Relaxed structures: Im-3m Ta(110) on P4mm PbTiO3(100)

9 cells of Ta(110) on 4 of PbTiO3(100), with [1-12] along [010]; the film is strained by −3.4% and −3.5% in the plane and +3.7% along its normal. The learned potential PET-MAD placed the film on the substrate, for up to three pairs of terminations. DFT then relaxed up to 6 Å on each side of the interface, with the rest of the substrate held and the rest of the film rigid, and the same atoms of each slab alone.

The interface (O60Pb20Ta45Ti20), relaxed in r2SCAN+rVV10:
145
Lattice="7.7907 0 0 0 8.2659 0 0 0 43.2" pbc="T T F"
O 1.945 2.581 6.941
O 5.841 2.581 6.941
O 1.945 6.714 6.941
O 5.841 6.714 6.941
Pb 0.01 3.959 6.952
Pb 3.905 3.959 6.952
Pb 0.01 8.092 6.952
Pb 3.905 8.092 6.952
O 1.941 0.439 8.801
O 5.837 0.439 8.801
Ti 1.952 2.214 8.788
Ti 5.847 2.214 8.788
O 3.893 2.579 8.82
O 7.788 2.579 8.82
O 1.941 4.572 8.801
O 5.837 4.572 8.801
Ti 1.952 6.347 8.788
Ti 5.847 6.347 8.788
O 3.893 6.712 8.82
O 7.788 6.712 8.82
O 1.944 2.558 10.793
O 5.839 2.558 10.793
Pb 0.008 4.118 10.816
Pb 3.903 4.118 10.816
O 1.944 6.691 10.793
O 5.839 6.691 10.793
Pb 0.008 8.251 10.816
Pb 3.903 8.251 10.816
O 1.948 0.443 12.727
O 5.843 0.443 12.727
Ti 1.948 2.231 12.727
Ti 5.843 2.231 12.727
O 0 2.542 12.727
O 3.895 2.542 12.727
O 1.948 4.576 12.727
O 5.843 4.576 12.727
Ti 1.948 6.364 12.727
Ti 5.843 6.364 12.727
O 0 6.676 12.727
O 3.895 6.676 12.727
Pb 0 0.016 14.674
Pb 3.895 0.016 14.674
O 1.948 2.542 14.674
O 5.843 2.542 14.674
Pb 0 4.149 14.674
Pb 3.895 4.149 14.674
O 1.948 6.676 14.674
O 5.843 6.676 14.674
O 1.948 0.443 16.622
O 5.843 0.443 16.622
Ti 1.948 2.231 16.622
Ti 5.843 2.231 16.622
O 0 2.542 16.622
O 3.895 2.542 16.622
O 1.948 4.576 16.622
O 5.843 4.576 16.622
Ti 1.948 6.364 16.622
Ti 5.843 6.364 16.622
O 0 6.676 16.622
O 3.895 6.676 16.622
Pb 0 0.016 18.57
Pb 3.895 0.016 18.57
O 1.948 2.542 18.57
O 5.843 2.542 18.57
Pb 0 4.149 18.57
Pb 3.895 4.149 18.57
O 1.948 6.676 18.57
O 5.843 6.676 18.57
Ti 1.931 2.23 20.503
Ti 5.868 2.288 20.495
O 0.009 2.565 20.532
O 1.967 4.573 20.547
O 5.824 4.562 20.527
Ti 5.869 6.348 20.515
Ti 1.927 6.387 20.52
O 7.783 6.67 20.501
O 1.972 0.432 20.571
O 5.828 0.461 20.602
O 3.889 2.553 20.585
O 3.906 6.665 20.607
Pb 4.019 0.087 22.3
Pb 3.793 4.211 22.287
Pb 7.719 0.048 22.413
O 5.9 2.644 22.441
O 1.882 2.608 22.503
Pb 0.085 4.152 22.499
O 1.853 6.574 22.498
O 5.942 6.639 22.571
Ti 5.604 2.342 24.308
Ti 1.837 1.979 24.436
Ti 2.268 6.574 24.391
O 1.479 0.117 24.526
O 6.34 0.649 24.518
O 3.778 1.97 24.504
Ti 5.777 6.184 24.531
O 4.053 7.081 24.578
O 5.237 4.323 24.738
O 0.156 2.928 24.857
O 2.419 4.8 25.03
O 7.418 5.533 25.413
Ta 6.528 0.904 26.52
Ta 6.583 3.796 26.501
Ta 3.902 4.605 26.534
Ta 1.391 8.259 26.614
Ta 3.888 1.877 26.681
Ta 4.008 7.37 26.726
Ta 1.28 5.549 26.779
Ta 1.273 2.741 26.855
Ta 6.54 6.577 27.084
Ta 2.658 0.938 29.129
Ta 0.042 1.86 29.115
Ta 5.254 2.809 29.058
Ta 2.669 3.708 29.137
Ta 2.662 6.457 29.141
Ta 5.259 0.086 29.167
Ta 0.03 4.609 29.157
Ta 5.2 5.535 29.176
Ta 0.102 7.408 29.24
Ta 1.36 0.039 31.552
Ta 6.554 0.957 31.552
Ta 3.957 1.876 31.552
Ta 1.36 2.794 31.552
Ta 6.554 3.712 31.552
Ta 3.957 4.631 31.552
Ta 1.36 5.549 31.552
Ta 6.554 6.468 31.552
Ta 3.957 7.386 31.552
Ta 5.256 0.04 33.987
Ta 2.659 0.959 33.987
Ta 0.062 1.877 33.987
Ta 5.256 2.796 33.987
Ta 2.659 3.714 33.987
Ta 0.062 4.632 33.987
Ta 5.256 5.551 33.987
Ta 2.659 6.469 33.987
Ta 0.062 7.388 33.987
Ta 1.361 0.038 36.291
Ta 6.555 0.956 36.291
Ta 3.958 1.875 36.291
Ta 1.361 2.793 36.291
Ta 6.555 3.711 36.291
Ta 3.958 4.63 36.291
Ta 1.361 5.548 36.291
Ta 6.555 6.467 36.291
Ta 3.958 7.385 36.291

The strained slab of Im-3m Ta(110) alone (Ta45), relaxed in r2SCAN+rVV10:
45
Lattice="7.7907 0 0 0 8.2659 0 0 0 23.04" pbc="T T F"
Ta 6.536 0.891 6.806
Ta 3.939 1.81 6.806
Ta 1.342 2.728 6.806
Ta 6.537 3.646 6.806
Ta 3.94 4.565 6.806
Ta 1.343 5.483 6.806
Ta 6.536 6.402 6.806
Ta 3.939 7.32 6.806
Ta 1.342 8.238 6.806
Ta 2.641 0.891 9.142
Ta 0.044 1.809 9.142
Ta 5.238 2.728 9.142
Ta 2.641 3.646 9.142
Ta 0.044 4.565 9.142
Ta 5.238 5.483 9.142
Ta 2.641 6.402 9.142
Ta 0.044 7.32 9.142
Ta 5.238 8.239 9.142
Ta 6.537 0.891 11.521
Ta 3.94 1.809 11.521
Ta 1.343 2.728 11.521
Ta 6.537 3.646 11.521
Ta 3.94 4.565 11.521
Ta 1.343 5.483 11.521
Ta 6.537 6.402 11.521
Ta 3.94 7.32 11.521
Ta 1.343 8.238 11.521
Ta 2.642 0.892 13.957
Ta 0.045 1.811 13.957
Ta 5.239 2.729 13.957
Ta 2.642 3.648 13.957
Ta 0.045 4.566 13.957
Ta 5.239 5.485 13.957
Ta 2.642 6.403 13.957
Ta 0.045 7.322 13.957
Ta 5.239 8.24 13.957
Ta 6.538 0.89 16.26
Ta 3.941 1.808 16.26
Ta 1.344 2.727 16.26
Ta 6.538 3.645 16.26
Ta 3.941 4.564 16.26
Ta 1.344 5.482 16.26
Ta 6.538 6.401 16.26
Ta 3.941 7.319 16.26
Ta 1.344 8.237 16.26

The interface (O60Pb20Ta45Ti20), relaxed in r2SCAN+rVV10:
145
Lattice="7.7907 0 0 0 8.2659 0 0 0 43.2" pbc="T T F"
O 0.003 2.51 6.794
O 3.898 2.51 6.794
O 0.003 6.643 6.794
O 3.898 6.643 6.794
O 1.948 0.468 6.904
O 5.844 0.468 6.904
O 1.948 4.601 6.904
O 5.844 4.601 6.904
Ti 1.945 2.236 6.983
Ti 5.841 2.236 6.983
Ti 1.945 6.369 6.983
Ti 5.841 6.369 6.983
Pb 0 0.076 8.648
Pb 3.895 0.076 8.648
Pb 0 4.209 8.648
Pb 3.895 4.209 8.648
O 1.948 2.512 8.793
O 5.843 2.512 8.793
O 1.948 6.645 8.793
O 5.843 6.645 8.793
O 1.946 0.462 10.758
O 5.841 0.462 10.758
Ti 1.941 2.227 10.778
Ti 5.837 2.227 10.778
O 0.001 2.549 10.755
O 3.896 2.549 10.755
O 1.946 4.594 10.758
O 5.841 4.594 10.758
Ti 1.941 6.36 10.778
Ti 5.837 6.36 10.778
O 0.001 6.682 10.755
O 3.896 6.682 10.755
Pb 0 0.016 12.691
Pb 3.895 0.016 12.691
O 1.948 2.542 12.691
O 5.843 2.542 12.691
Pb 0 4.149 12.691
Pb 3.895 4.149 12.691
O 1.948 6.676 12.691
O 5.843 6.676 12.691
O 1.948 0.443 14.639
O 5.843 0.443 14.639
Ti 1.948 2.231 14.639
Ti 5.843 2.231 14.639
O 0 2.542 14.639
O 3.895 2.542 14.639
O 1.948 4.576 14.639
O 5.843 4.576 14.639
Ti 1.948 6.364 14.639
Ti 5.843 6.364 14.639
O 0 6.676 14.639
O 3.895 6.676 14.639
Pb 0 0.016 16.587
Pb 3.895 0.016 16.587
O 1.948 2.542 16.587
O 5.843 2.542 16.587
Pb 0 4.149 16.587
Pb 3.895 4.149 16.587
O 1.948 6.676 16.587
O 5.843 6.676 16.587
O 1.948 0.443 18.535
O 5.843 0.443 18.535
Ti 1.948 2.231 18.535
Ti 5.843 2.231 18.535
O 0 2.542 18.535
O 3.895 2.542 18.535
O 1.948 4.576 18.535
O 5.843 4.576 18.535
Ti 1.948 6.364 18.535
Ti 5.843 6.364 18.535
O 0 6.676 18.535
O 3.895 6.676 18.535
Pb 3.833 0.035 20.484
Pb 0.067 0.056 20.47
O 1.885 2.514 20.459
O 5.897 2.579 20.476
Pb 3.914 4.174 20.458
Pb 7.747 4.191 20.465
O 5.914 6.634 20.493
O 1.9 6.677 20.499
O 5.858 0.4 22.235
O 3.91 2.494 22.226
O 1.931 4.502 22.236
O 3.887 6.619 22.339
O 1.889 0.518 22.395
Ti 5.825 2.163 22.388
Ti 1.932 2.317 22.376
Ti 5.845 6.498 22.393
O 7.755 2.509 22.519
O 5.936 4.695 22.484
Ti 1.964 6.258 22.459
O 0.05 6.668 22.638
Pb 3.667 0.264 24.233
Pb 4.117 4.349 24.204
Pb 7.731 0.216 24.365
O 5.483 2.073 24.434
O 2.269 2.704 24.422
Pb 0.032 4.386 24.367
O 2.186 6.022 24.49
O 5.646 7.069 24.489
Ta 5.327 2.002 26.408
Ta 2.448 2.773 26.396
Ta 2.483 5.729 26.473
Ta 5.364 7.327 26.479
Ta 2.76 0.127 27.108
Ta 0.087 1.012 27.115
Ta 7.716 3.772 27.145
Ta 5.06 4.665 27.085
Ta 0.029 6.522 27.148
Ta 3.909 6.527 29.205
Ta 6.526 0.074 29.311
Ta 3.976 1.047 29.289
Ta 1.358 1.95 29.318
Ta 6.437 2.835 29.323
Ta 3.83 3.743 29.276
Ta 1.287 4.717 29.319
Ta 6.467 5.596 29.389
Ta 1.345 7.458 29.392
Ta 2.605 0.097 31.732
Ta 0.008 1.016 31.732
Ta 5.202 1.934 31.732
Ta 2.605 2.853 31.732
Ta 0.008 3.771 31.732
Ta 5.202 4.689 31.732
Ta 2.605 5.608 31.732
Ta 0.008 6.526 31.732
Ta 5.202 7.445 31.732
Ta 6.501 0.099 34.167
Ta 3.904 1.017 34.167
Ta 1.307 1.936 34.167
Ta 6.501 2.854 34.167
Ta 3.904 3.772 34.167
Ta 1.307 4.691 34.167
Ta 6.501 5.609 34.167
Ta 3.904 6.528 34.167
Ta 1.307 7.446 34.167
Ta 2.606 0.096 36.47
Ta 0.009 1.015 36.47
Ta 5.203 1.933 36.47
Ta 2.606 2.852 36.47
Ta 0.009 3.77 36.47
Ta 5.203 4.688 36.47
Ta 2.606 5.607 36.47
Ta 0.009 6.525 36.47
Ta 5.203 7.444 36.47
